Relaxed surfaces of ZnGaAl2 (P4/mmm)

Miller indices refer to the conventional cell with roughly a = 4.0 Å, c = 4.0 Å. A slab's termination, or an adsorbate's site, needn't be the most stable one. Unless it was free, the lattice is the bulk crystal's, which may come from another functional.

A (111) slab (14 Al, 7 Ga and 7 Zn atoms), relaxed in r2SCAN+rVV10:
28
Lattice="5.5993 0 0 2.7334 4.8868 0 0 0 27.7061" pbc="T T F"
Zn 2.711 1.59 6.9
Al 5.498 1.594 6.909
Al 4.074 4.02 6.909
Ga 6.857 4.021 6.876
Al 4.075 0.747 9.22
Ga 1.281 0.751 9.24
Al 2.642 3.191 9.22
Zn 5.446 3.194 9.227
Ga 4.024 2.36 11.524
Al 6.823 2.36 11.532
Al 5.391 4.803 11.532
Zn 8.196 4.807 11.51
Zn 2.601 1.525 13.853
Al 5.4 1.525 13.853
Al 3.967 3.969 13.853
Ga 6.767 3.969 13.853
Ga 1.178 0.691 16.182
Al 3.978 0.69 16.174
Al 2.544 3.135 16.174
Zn 5.338 3.131 16.197
Ga 3.92 2.299 18.466
Al 6.726 2.303 18.486
Al 5.293 4.746 18.486
Zn 8.088 4.743 18.479
Zn 2.49 1.46 20.806
Al 5.303 1.457 20.797
Al 3.86 3.917 20.797
Ga 6.677 3.916 20.83

A (001) slab (8 Al, 4 Ga and 4 Zn atoms), relaxed in r2SCAN+rVV10 with the first 8 atoms held:
16
Lattice="4.0059 0 0 0 4.0059 0 0 0 27.6325" pbc="T T F"
Zn 0 0 10.882
Ga 2.003 2.003 10.882
Al 2.003 0 12.838
Al 0 2.003 12.838
Zn 0 0 14.794
Ga 2.003 2.003 14.794
Al 2.003 0 16.75
Al 0 2.003 16.75
Ga 2.003 2.003 6.82
Zn 0 0 6.999
Al 2.003 0 8.872
Al 0 2.003 8.872
Zn 0 0 18.734
Ga 2.003 2.003 18.74
Al 2.003 0 20.768
Al 0 2.003 20.768

A (110) slab (24 Al, 12 Ga and 12 Zn atoms), relaxed in r2SCAN+rVV10:
48
Lattice="5.6652 0 0 0 7.8243 0 0 0 30.9357" pbc="T T F"
Ga 0 0 7.003
Zn 2.833 0 7.211
Al 1.402 1.903 8.379
Al 4.264 1.903 8.379
Al 1.402 5.921 8.379
Al 4.264 5.921 8.379
Zn 0 3.912 9.457
Ga 2.833 3.912 9.537
Zn 0 0 9.856
Ga 2.833 0 9.961
Al 1.405 2.028 11.177
Al 4.261 2.028 11.177
Al 1.405 5.797 11.177
Al 4.261 5.797 11.177
Ga 0 0 12.606
Ga 0 3.912 12.596
Zn 2.833 3.912 12.557
Zn 2.833 0 12.655
Al 1.418 1.928 14.037
Al 4.247 1.928 14.037
Al 1.418 5.896 14.037
Al 4.247 5.896 14.037
Zn 0 3.912 15.401
Ga 2.833 3.912 15.395
Zn 0 0 15.534
Ga 2.833 0 15.541
Al 1.418 1.984 16.898
Al 4.247 1.984 16.898
Al 1.418 5.84 16.898
Al 4.247 5.84 16.898
Ga 0 0 18.339
Ga 0 3.912 18.329
Zn 2.833 3.912 18.281
Zn 2.833 0 18.379
Al 1.405 1.884 19.759
Al 4.261 1.884 19.759
Al 1.405 5.94 19.759
Al 4.261 5.94 19.759
Ga 2.833 3.912 20.975
Zn 0 3.912 21.08
Ga 2.833 0 21.399
Zn 0 0 21.479
Al 1.402 2.009 22.557
Al 4.264 2.009 22.557
Al 1.402 5.815 22.557
Al 4.264 5.815 22.557
Zn 2.833 3.912 23.725
Ga 0 3.912 23.933

A (100) slab (8 Al, 4 Ga and 4 Zn atoms), relaxed in r2SCAN+rVV10 with the first 8 atoms held:
16
Lattice="3.9122 0 0 0 4.0059 0 0 0 27.9608" pbc="T T F"
Zn 0 0 10.976
Al 1.956 2.003 10.976
Al 1.956 0 12.979
Ga 0 2.003 12.979
Zn 0 0 14.982
Al 1.956 2.003 14.982
Al 1.956 0 16.985
Ga 0 2.003 16.985
Zn 0 0 6.919
Al 1.956 2.003 6.888
Al 1.956 0 8.935
Ga 0 2.003 8.972
Zn 0 0 18.99
Al 1.956 2.003 19.02
Al 1.956 0 21.012
Ga 0 2.003 21.112

A (101) slab (24 Al, 12 Ga and 12 Zn atoms), relaxed in r2SCAN+rVV10:
48
Lattice="5.5993 0 0 0 8.0119 0 0 0 30.7333" pbc="T T F"
Ga 4.121 6.009 7.049
Al 1.378 6.009 7.168
Zn 2.738 0.004 8.385
Zn 2.738 4.002 8.385
Al 5.504 4.049 8.403
Al 5.504 7.969 8.403
Ga 1.313 2.003 9.522
Al 4.098 2.003 9.585
Al 4.043 6.009 9.843
Ga 1.254 6.009 9.909
Al 2.645 0.027 11.16
Al 2.645 3.979 11.16
Zn 5.439 4.011 11.151
Zn 5.439 8.006 11.151
Al 1.202 2.003 12.436
Ga 4.028 2.003 12.456
Ga 4.019 6.009 12.632
Al 1.238 6.009 12.651
Al 5.393 0.005 13.945
Al 5.393 4.001 13.945
Zn 2.598 0.021 13.951
Zn 2.598 3.984 13.951
Ga 1.178 2.003 15.272
Al 3.976 2.003 15.313
Al 3.959 6.009 15.42
Ga 1.157 6.009 15.461
Al 2.541 4.011 16.788
Zn 5.337 4.027 16.782
Al 2.541 8.007 16.788
Zn 5.337 7.99 16.782
Al 1.097 2.003 18.083
Ga 3.916 2.003 18.101
Al 1.134 6.009 18.297
Ga 3.907 6.009 18.277
Zn 2.496 0.006 19.582
Zn 2.496 4 19.582
Al 5.29 4.033 19.573
Al 5.29 7.985 19.573
Ga 1.081 2.003 20.825
Al 3.892 2.003 20.89
Al 3.837 6.009 21.148
Ga 1.023 6.009 21.211
Al 2.431 0.043 22.33
Al 2.431 3.963 22.33
Zn 5.197 4.009 22.348
Zn 5.197 8.008 22.348
Al 0.958 2.003 23.566
Ga 3.814 2.003 23.685

A (212) slab (32 Al, 16 Ga and 16 Zn atoms), relaxed in r2SCAN+rVV10:
64
Lattice="5.5993 0 0 -0.1326 16.9734 0 0 0 24.5091" pbc="T T F"
Al -0.066 15.894 7.039
Zn 2.694 15.864 7.127
Ga 1.458 5.18 7.625
Ga 4.166 13.666 7.734
Al 4.23 5.118 7.759
Al 1.337 13.654 7.826
Zn 2.844 2.868 8.317
Zn -0.019 11.4 8.337
Al 0.104 2.895 8.37
Al 2.802 11.409 8.386
Ga 4.269 0.59 8.711
Al 1.487 0.572 8.819
Ga 1.43 9.142 8.874
Al 4.242 9.164 8.942
Zn 2.869 6.851 9.307
Al 0.079 6.78 9.409
Zn -0.025 15.207 9.702
Al 2.799 15.162 9.742
Al 1.554 4.396 10.275
Ga 4.357 4.305 10.389
Ga 1.442 12.825 10.443
Al 4.251 12.836 10.384
Zn 0.15 2.001 10.934
Al 2.931 1.991 10.919
Al 0.087 10.477 10.99
Zn 2.87 10.517 10.998
Al 1.538 8.104 11.462
Ga 4.302 8.089 11.513
Ga 1.416 16.663 11.527
Al 4.228 16.685 11.496
Zn 0.162 5.765 12.126
Al 2.952 5.706 12.186
Al 0.047 14.216 12.324
Zn 2.836 14.157 12.383
Al 4.37 3.236 13.014
Ga 1.582 3.259 12.982
Al 1.461 11.817 13.048
Ga 4.296 11.833 12.997
Zn 0.129 9.405 13.511
Al 2.911 9.444 13.519
Zn 2.981 0.947 13.576
Al 0.201 0.957 13.591
Ga 1.556 7.096 14.066
Al 4.347 7.086 14.125
Ga 4.241 15.617 14.121
Al 1.445 15.526 14.235
Zn 3.024 4.715 14.808
Al 0.2 4.759 14.768
Al 2.92 13.142 15.1
Zn 0.13 13.071 15.203
Ga 1.568 10.78 15.635
Al 4.356 10.758 15.567
Al 1.644 2.376 15.69
Ga 4.462 2.359 15.799
Al 3.028 0.053 16.139
Al 0.196 8.512 16.123
Zn 0.287 0.08 16.192
Zn 3.017 8.522 16.172
Al 1.662 6.268 16.684
Ga 4.431 6.256 16.776
Al 4.368 14.804 16.75
Ga 1.54 14.742 16.884
Zn 0.304 4.058 17.383
Al 3.064 4.027 17.47

A (221) slab (32 Al, 16 Ga and 16 Zn atoms), relaxed in r2SCAN+rVV10:
64
Lattice="5.6652 0 0 0 16.6425 0 0 0 24.5938" pbc="T T F"
Ga 0 15.494 7.067
Zn 2.833 15.416 7.232
Al 1.416 4.906 7.635
Al 4.249 4.906 7.635
Al 1.385 13.275 7.838
Al 4.28 13.275 7.838
Ga 0 2.669 8.34
Zn 0 11.046 8.332
Ga 2.833 11.05 8.35
Zn 2.833 2.688 8.359
Al 1.418 0.411 8.841
Al 4.247 0.411 8.841
Al 1.416 8.851 8.912
Al 4.249 8.851 8.912
Zn 2.833 6.589 9.267
Ga 0 6.51 9.367
Zn 0 14.773 9.757
Ga 2.833 14.699 9.853
Al 1.412 4.123 10.31
Al 4.254 4.123 10.31
Al 1.415 12.399 10.467
Al 4.25 12.399 10.467
Zn 0 1.815 10.935
Ga 2.833 1.787 10.947
Ga 0 10.105 11.042
Zn 2.833 10.137 11.011
Al 1.427 7.774 11.486
Al 4.239 7.774 11.486
Al 1.406 16.173 11.604
Al 4.259 16.173 11.604
Zn 0 5.484 12.124
Ga 2.833 5.457 12.166
Ga 0 13.722 12.428
Zn 2.833 13.694 12.47
Al 1.427 3.005 12.989
Al 4.239 3.005 12.989
Al 1.406 11.404 13.108
Al 4.259 11.404 13.108
Ga 0 0.749 13.647
Zn 0 9.041 13.582
Ga 2.833 9.074 13.551
Zn 2.833 0.72 13.659
Al 1.418 6.78 14.127
Al 4.247 6.78 14.127
Al 1.421 15.055 14.284
Al 4.244 15.055 14.284
Ga 0 4.479 14.74
Zn 2.833 4.405 14.837
Ga 2.833 12.668 15.226
Zn 0 12.589 15.327
Al 1.417 10.328 15.682
Al 4.248 10.328 15.682
Al 1.414 2.125 15.753
Al 4.251 2.125 15.753
Ga 0 8.128 16.244
Zn 0 16.491 16.235
Zn 2.833 8.132 16.262
Ga 2.833 16.51 16.254
Al 1.448 5.904 16.756
Al 4.217 5.904 16.756
Al 1.416 14.273 16.959
Al 4.249 14.273 16.959
Zn 0 3.762 17.362
Ga 2.833 3.684 17.527

A (112) slab (28 Al, 14 Ga and 14 Zn atoms), relaxed in r2SCAN+rVV10:
56
Lattice="5.6652 0 0 0 13.7695 0 0 0 25.2071" pbc="T T F"
Ga 0 11.281 6.939
Zn 2.833 11.409 7.118
Al 1.394 13.564 7.793
Al 4.272 13.564 7.793
Al 1.416 6.733 7.861
Al 4.249 6.733 7.861
Zn 0 9.003 8.433
Ga 2.833 9.027 8.427
Ga 2.833 2.03 8.528
Zn 0 2.022 8.58
Al 1.412 4.334 9.189
Al 4.254 4.334 9.189
Al 1.385 11.258 9.424
Al 4.28 11.258 9.424
Zn 2.833 13.544 10.211
Ga 0 6.709 10.265
Zn 2.833 6.694 10.253
Ga 0 13.564 10.263
Al 1.419 2.111 10.991
Al 4.246 2.111 10.991
Al 1.421 8.981 10.973
Al 4.245 8.981 10.973
Zn 0 4.407 11.728
Ga 2.833 4.409 11.702
Zn 0 11.26 11.816
Ga 2.833 11.272 11.808
Al 1.416 6.723 12.604
Al 4.249 6.723 12.604
Al 1.416 13.608 12.604
Al 4.249 13.608 12.604
Ga 0 2.174 13.399
Zn 2.833 2.186 13.391
Ga 0 9.037 13.506
Zn 2.833 9.039 13.479
Al 1.412 4.465 14.234
Al 4.253 4.465 14.234
Al 1.413 11.335 14.216
Al 4.252 11.335 14.216
Ga 2.833 6.737 14.942
Ga 2.833 13.651 14.944
Zn 0 6.752 14.954
Zn 0 13.671 14.996
Al 1.447 2.188 15.783
Al 4.218 2.188 15.783
Al 1.421 9.112 16.018
Al 4.244 9.112 16.018
Zn 2.833 11.424 16.627
Ga 0 11.416 16.679
Ga 0 4.419 16.781
Zn 2.833 4.443 16.774
Al 1.416 6.713 17.346
Al 4.249 6.713 17.346
Al 1.439 13.651 17.414
Al 4.226 13.651 17.414
Zn 0 2.037 18.089
Ga 2.833 2.165 18.268

A (211) slab (28 Al, 14 Ga and 14 Zn atoms), relaxed in r2SCAN+rVV10:
56
Lattice="5.5993 0 0 0.2652 13.767 0 0 0 25.3419" pbc="T T F"
Al 0.24 11.343 7.091
Zn 2.975 11.474 7.115
Ga 4.193 6.844 7.815
Ga 4.393 13.666 7.799
Al 1.438 6.815 7.892
Al 1.581 13.703 7.852
Zn 5.625 9.051 8.426
Al 2.815 9.164 8.441
Al 2.798 2.158 8.608
Zn 5.583 2.195 8.588
Ga 1.394 4.495 9.248
Al 4.189 4.537 9.222
Al 4.361 11.378 9.491
Ga 1.532 11.456 9.565
Zn 2.845 6.933 10.273
Al 5.613 6.871 10.266
Zn 2.976 13.704 10.276
Al 5.747 13.758 10.279
Al 1.359 2.315 11.043
Ga 4.158 2.334 11.064
Al 1.477 9.179 11.054
Ga 4.28 9.195 11.077
Zn 5.585 4.633 11.762
Al 2.785 4.651 11.75
Al 2.936 11.486 11.907
Zn 5.732 11.501 11.902
Ga 1.3 0.083 12.671
Al 4.1 0.083 12.671
Ga 1.433 6.966 12.671
Al 4.233 6.966 12.671
Zn 2.733 2.432 13.44
Al 5.53 2.446 13.435
Zn 2.88 9.3 13.58
Al 5.681 9.282 13.592
Ga 4.185 4.737 14.265
Al 1.389 4.754 14.287
Al 1.507 11.618 14.299
Ga 4.307 11.599 14.278
Al 2.719 0.175 15.063
Zn 5.489 0.228 15.065
Zn 5.62 6.999 15.069
Al 2.852 7.062 15.076
Ga 1.334 2.477 15.777
Al 4.104 2.554 15.851
Ga 1.472 9.438 16.094
Al 4.276 9.395 16.12
Al 5.667 11.775 16.734
Zn 2.882 11.738 16.754
Al 5.651 4.769 16.901
Zn 2.84 4.882 16.916
Al 1.428 7.118 17.45
Al 1.285 0.23 17.49
Ga 4.072 0.267 17.543
Ga 4.272 7.088 17.527
Zn 5.491 2.459 18.227
Al 2.626 2.59 18.251

A (311) slab (18 Al, 9 Ga and 9 Zn atoms), relaxed in r2SCAN+rVV10:
36
Lattice="5.5993 0 0 -2.6007 9.3033 0 0 0 23.5814" pbc="T T F"
Ga 1.47 8.651 7.01
Al 0.093 3.857 7.092
Zn 2.806 4.013 7.142
Al -1.28 8.575 7.068
Zn -0.097 1.381 8.014
Al 2.695 1.522 8.019
Ga -1.361 6.09 8.052
Al 1.414 6.183 8.072
Al 4.224 3.621 9.425
Al 2.903 8.283 9.416
Ga 1.402 3.7 9.508
Zn 0.122 8.385 9.454
Al 1.338 1.224 10.55
Al 0.024 5.906 10.549
Zn 2.842 5.855 10.55
Ga 4.139 1.215 10.571
Zn 0 3.45 11.791
Al 2.8 3.45 11.791
Ga -1.3 8.102 11.791
Al 1.499 8.102 11.791
Al -0.024 0.994 13.033
Zn 2.757 1.045 13.031
Al -1.338 5.676 13.032
Ga 1.46 5.685 13.011
Ga 4.197 3.2 14.073
Zn 2.877 7.818 14.127
Al 1.375 3.279 14.156
Al 0.096 7.92 14.166
Al 4.186 0.717 15.51
Ga 1.361 0.81 15.529
Al 2.905 5.378 15.563
Zn 0.097 5.519 15.568
Zn 2.793 2.887 16.439
Al -0.093 3.042 16.49
Al -1.32 7.628 16.514
Ga 1.529 7.552 16.571

A (210) slab (28 Al, 14 Ga and 14 Zn atoms), relaxed in r2SCAN+rVV10:
56
Lattice="7.8243 0 0 0 8.9575 0 0 0 26.4806" pbc="T T F"
Al 1.912 3.331 7.103
Ga 0.035 7.946 7.137
Al 1.757 6.03 7.847
Zn 0.089 1.499 7.898
Zn 3.826 1.732 7.938
Al 6.083 6.16 7.943
Ga 4.02 4.392 8.54
Al 5.662 8.873 8.563
Ga 7.756 4.201 8.702
Al 2.113 8.764 8.713
Zn 3.916 6.973 9.371
Al 5.866 2.546 9.538
Al 1.917 2.535 9.791
Zn 0.046 7.044 9.795
Ga 7.792 0.749 10.527
Al 1.997 5.257 10.494
Ga 3.909 0.852 10.646
Al 5.867 5.265 10.556
Al 5.843 8.008 11.336
Zn 3.915 3.553 11.371
Zn 0.016 3.555 11.485
Al 1.964 8.004 11.462
Al 5.895 1.79 12.306
Ga 3.91 6.263 12.256
Al 1.925 1.753 12.449
Ga 0.007 6.233 12.401
Zn 3.916 0.003 13.235
Al 1.96 4.487 13.242
Al 5.872 4.471 13.238
Zn 0.003 8.954 13.246
Al 5.838 7.204 14.031
Ga 3.919 2.725 14.079
Ga 7.822 2.694 14.225
Al 1.983 7.167 14.175
Al 5.876 0.953 15.018
Zn 3.928 5.402 14.996
Al 1.931 0.95 15.145
Zn 0.003 5.405 15.11
Ga 7.821 8.105 15.834
Al 1.955 3.692 15.924
Al 5.909 3.7 15.987
Ga 3.88 8.209 15.953
Zn 3.958 1.913 16.685
Al 5.829 6.423 16.69
Al 1.954 6.412 16.942
Zn 0.004 1.985 17.109
Al 6.025 0.194 17.768
Ga 3.844 4.757 17.778
Al 1.75 0.084 17.918
Ga 0.108 4.566 17.941
Al 2.171 2.798 18.538
Zn 7.739 7.225 18.543
Al 5.669 2.927 18.633
Zn 4.001 7.459 18.583
Ga 3.947 1.011 19.344
Al 5.824 5.627 19.378

A (102) slab (28 Al, 14 Ga and 14 Zn atoms), relaxed in r2SCAN+rVV10:
56
Lattice="8.0119 0 0 0 8.916 0 0 0 26.244" pbc="T T F"
Ga 1.973 3.248 7.015
Al 0.05 7.825 7.141
Zn 0.122 1.466 7.808
Al 1.848 5.898 7.823
Zn 3.871 1.652 7.947
Al 6.16 6.03 7.865
Ga 5.822 8.736 8.45
Al 4.077 4.282 8.558
Al 7.955 4.081 8.664
Ga 2.13 8.653 8.654
Al 5.998 2.393 9.415
Zn 4 6.903 9.377
Al 1.969 2.451 9.721
Zn 0.036 6.836 9.728
Al 7.985 0.57 10.375
Al 4.006 0.659 10.508
Ga 2.041 5.149 10.481
Ga 6.014 5.141 10.508
Al 5.997 7.816 11.246
Zn 4.025 3.412 11.275
Zn 0.004 3.381 11.377
Al 2.005 7.831 11.387
Ga 6.034 1.609 12.136
Al 4.005 6.093 12.218
Ga 1.99 1.569 12.309
Al 0.016 6.068 12.343
Al 2.007 4.297 13.13
Al 6.013 4.285 13.114
Zn 4.018 8.747 13.128
Zn 0.012 8.752 13.116
Al 4.022 2.515 13.901
Ga 5.996 7.014 13.935
Al 8.011 2.489 14.026
Ga 2.028 6.974 14.108
Al 6.011 0.751 14.857
Zn 4.01 5.202 14.867
Al 1.991 0.767 14.998
Zn 0.02 5.171 14.969
Ga 2.008 3.442 15.736
Al 0 7.924 15.736
Ga 6.047 3.434 15.763
Al 3.979 8.012 15.869
Zn 4.042 1.747 16.516
Al 5.975 6.132 16.523
Al 1.992 6.19 16.829
Zn 8.006 1.68 16.867
Al 3.949 4.502 17.58
Ga 6.136 8.845 17.59
Al 0.071 4.3 17.686
Ga 1.816 8.763 17.794
Zn 7.877 6.931 18.297
Al 2.154 2.553 18.38
Al 5.854 2.685 18.421
Zn 4.128 7.117 18.436
Al 4.056 0.758 19.103
Ga 5.979 5.335 19.229

A (201) slab (28 Al, 14 Ga and 14 Zn atoms), relaxed in r2SCAN+rVV10:
56
Lattice="8.0119 0 0 0 8.7902 0 0 0 26.4202" pbc="T T F"
Al 0.029 0.883 7.169
Al 1.987 5.375 7.172
Ga 6.107 2.594 7.827
Ga 1.914 2.692 7.797
Zn 0.087 7.116 7.826
Zn 3.932 6.944 7.937
Al 4.112 4.318 8.615
Al 5.855 8.731 8.568
Al 7.945 4.416 8.714
Al 2.134 8.779 8.687
Zn 4.018 1.745 9.418
Ga 6.016 6.124 9.459
Zn 0.008 1.766 9.737
Ga 1.981 6.096 9.815
Al 2.034 3.425 10.474
Al 6.007 3.438 10.537
Al 7.986 7.903 10.455
Al 4.009 7.839 10.566
Ga 6.001 0.772 11.331
Ga 1.983 0.764 11.445
Zn 0.017 5.14 11.442
Zn 4.001 5.116 11.369
Al 6.029 6.858 12.213
Al 3.981 2.466 12.269
Al 0.014 2.498 12.366
Al 1.979 6.914 12.389
Ga 1.996 4.224 13.226
Ga 6.002 4.229 13.195
Zn 0 8.631 13.216
Zn 4.006 8.611 13.205
Al 5.985 1.539 14.031
Al 4.02 5.954 14.054
Al 2.024 1.594 14.208
Al 7.987 5.986 14.151
Zn 4.023 3.312 14.978
Ga 5.989 7.689 14.975
Zn 8.007 3.336 15.051
Ga 1.995 7.681 15.09
Al 0.003 0.614 15.854
Al 2.001 5.014 15.883
Al 6.04 5.028 15.946
Al 3.98 0.55 15.965
Ga 5.987 2.356 16.605
Zn 4.014 6.686 16.684
Ga 2.01 2.329 16.961
Zn 0.012 6.707 17.002
Al 3.939 4.036 17.706
Al 6.14 8.463 17.733
Al 0.106 4.135 17.805
Al 1.849 8.512 17.852
Zn 7.938 1.509 18.483
Zn 4.093 1.336 18.594
Ga 5.919 5.761 18.623
Ga 2.101 5.859 18.593
Al 5.993 3.078 19.248
Al 4.035 7.569 19.251
